Relaxed structures: GaSe on PtTe2

In the stack, the two sheets are strained by up to about 3% to share a cell.

The stack (Ga26Pt12Se26Te24), relaxed in r2SCAN+rVV10:
88
Lattice="13.6227 0 0 -6.8114 11.7976 0 0 0 25.2359" pbc="T T F"
Te 9.078 0 6.983
Te -1.134 1.966 6.99
Te 5.672 1.962 6.981
Te 2.269 3.934 6.985
Te 9.084 3.93 6.983
Te -1.13 5.899 6.982
Te 5.675 5.901 6.982
Te -4.536 7.864 6.982
Te 2.269 7.871 6.98
Te -1.136 9.829 6.978
Te 5.676 9.835 6.986
Te -4.542 11.795 6.987
Pt 0 0.001 8.409
Pt 3.403 1.965 8.403
Pt 10.216 1.964 8.404
Pt 0.001 3.933 8.407
Pt 6.81 3.93 8.396
Pt -3.401 5.897 8.399
Pt 3.404 5.904 8.399
Pt 0.001 7.866 8.402
Pt 6.814 7.867 8.398
Pt -3.404 9.83 8.403
Pt 3.405 9.834 8.403
Pt -0.004 11.795 8.401
Te 1.133 1.97 9.829
Te 7.937 1.958 9.814
Te 4.534 3.939 9.808
Te 11.352 3.927 9.823
Te 1.134 5.908 9.824
Te 7.952 5.894 9.804
Te -2.264 7.861 9.824
Te 4.546 7.874 9.813
Te -5.666 9.83 9.823
Te 1.132 9.832 9.827
Te -2.274 11.795 9.824
Te 4.54 11.795 9.829
Se 2.409 0.771 13.48
Se 12.362 1.684 13.475
Se 8.702 2.599 13.493
Se 5.034 3.491 13.507
Se 1.359 4.4 13.484
Se -2.312 5.321 13.483
Se 7.639 6.225 13.508
Se 3.971 7.12 13.497
Se 0.307 8.034 13.474
Se -3.362 8.947 13.48
Se 6.589 9.848 13.484
Se 2.929 10.756 13.476
Se -0.729 11.665 13.482
Ga 0.308 0.169 14.634
Ga 10.269 1.075 14.635
Ga 6.607 1.98 14.645
Ga 2.926 2.887 14.642
Ga -0.741 3.799 14.635
Ga 9.222 4.71 14.645
Ga 1.875 6.523 14.64
Ga -1.786 7.434 14.636
Ga 8.169 8.346 14.643
Ga 4.498 9.247 14.638
Ga 0.837 10.149 14.634
Ga -2.832 11.059 14.637
Ga 5.547 5.616 14.651
Ga 0.307 0.168 17.076
Ga 10.265 1.076 17.073
Ga 6.604 1.982 17.08
Ga 2.929 2.891 17.079
Ga -0.741 3.8 17.076
Ga 9.219 4.709 17.08
Ga 5.549 5.617 17.082
Ga 1.879 6.526 17.078
Ga -1.786 7.432 17.076
Ga 8.169 8.34 17.079
Ga 4.499 9.247 17.074
Ga 0.836 10.151 17.072
Ga -2.832 11.058 17.076
Se 2.405 0.772 18.227
Se 12.359 1.682 18.227
Se 8.697 2.591 18.229
Se 5.027 3.495 18.227
Se 1.357 4.405 18.226
Se -2.308 5.314 18.23
Se 7.645 6.221 18.229
Se 3.976 7.13 18.228
Se 0.308 8.037 18.23
Se -3.358 8.943 18.231
Se 6.595 9.85 18.228
Se 2.929 10.758 18.227
Se -0.735 11.662 18.228
